Relaxed crystal structures

Rb2S (Fm-3m), relaxed in r2SCAN+rVV10:
{"group": "Fm-3m", "cell": {"a": 7.707}, "sites": [["Rb", "8c", 0.25, 0.25, 0.25], ["S", "4a", 0, 0, 0]]}

RbLiS (P4/nmm), relaxed in r2SCAN+rVV10:
{"group": "P4/nmm", "origin": 2, "cell": {"a": 4.381, "c": 7.205}, "sites": [["Li", "2a", 0.75, 0.25, 0], ["Rb", "2c", 0.25, 0.25, 0.6561], ["S", "2c", 0.25, 0.25, 0.1766]]}

RbAuS (Cmcm), relaxed in r2SCAN+rVV10:
{"group": "Cmcm", "cell": {"a": 6.546, "b": 8.114, "c": 6.508}, "sites": [["Au", "4a", 0, 0, 0], ["S", "4c", 0, 0.2037, 0.25], ["Rb", "4c", 0, 0.6244, 0.25]]}

Rb2PtS2 (Immm), relaxed in r2SCAN+rVV10:
{"group": "Immm", "cell": {"a": 9.778, "b": 7.252, "c": 3.636}, "sites": [["Pt", "2a", 0, 0, 0], ["S", "4h", 0, 0.2106, 0.5], ["Rb", "4f", 0.1918, 0.5, 0]]}

CsRbS (F-43m), relaxed in r2SCAN:
{"group": "F-43m", "cell": {"a": 7.983}, "sites": [["S", "4a", 0, 0, 0], ["Rb", "4c", 0.25, 0.25, 0.25], ["Cs", "4d", 0.75, 0.75, 0.75]]}

RbKS (Pnma), relaxed in r2SCAN+rVV10:
{"group": "Pnma", "cell": {"a": 8.134, "b": 4.972, "c": 9.389}, "sites": [["S", "4c", 0.2632, 0.25, 0.1079], ["K", "4c", 0.15, 0.25, 0.4241], ["Rb", "4c", 0.0214, 0.25, 0.8183]]}

Rb2ZrS3 (Cmcm), relaxed in r2SCAN+rVV10:
{"group": "Cmcm", "cell": {"a": 12.185, "b": 8.779, "c": 6.83}, "sites": [["Rb", "8g", 0.1573, 0.1635, 0.25], ["Zr", "4c", 0, 0.586, 0.25], ["S", "4c", 0, 0.8535, 0.25], ["S", "8e", 0.3595, 0, 0]]}

Rb2SnS2 (Pm), relaxed in r2SCAN+rVV10:
{"group": "Pm", "cell": {"a": 5.6, "b": 4.055, "c": 7.932, "beta": 107.24}, "sites": [["Sn", "1a", 0, 0, 0], ["S", "1b", 0.9384, 0.5, 0.2025], ["S", "1a", 0.6599, 0, 0.7302], ["Rb", "1a", 0.5578, 0, 0.3187], ["Rb", "1b", 0.1873, 0.5, 0.675]]}

Rb2BaS2 (P-3m1), relaxed in r2SCAN:
{"group": "P-3m1", "cell": {"a": 4.934, "c": 8.426}, "sites": [["Ba", "1a", 0, 0, 0], ["S", "2d", "1/3", "2/3", 0.2013], ["Rb", "2d", "1/3", "2/3", 0.6326]]}

Rb2CaS2 (Ibam), relaxed in r2SCAN+rVV10:
{"group": "Ibam", "cell": {"a": 7.503, "b": 13.035, "c": 6.95}, "sites": [["Ca", "4a", 0, 0, 0.25], ["S", "8j", 0.2065, 0.1043, 0], ["Rb", "8j", 0.1375, 0.3509, 0]]}

CsRbS (Pnma), relaxed in r2SCAN+rVV10:
{"group": "Pnma", "cell": {"a": 8.45, "b": 5.23, "c": 9.863}, "sites": [["S", "4c", 0.2618, 0.25, 0.1082], ["Rb", "4c", 0.1502, 0.25, 0.4246], ["Cs", "4c", 0.0232, 0.25, 0.8196]]}
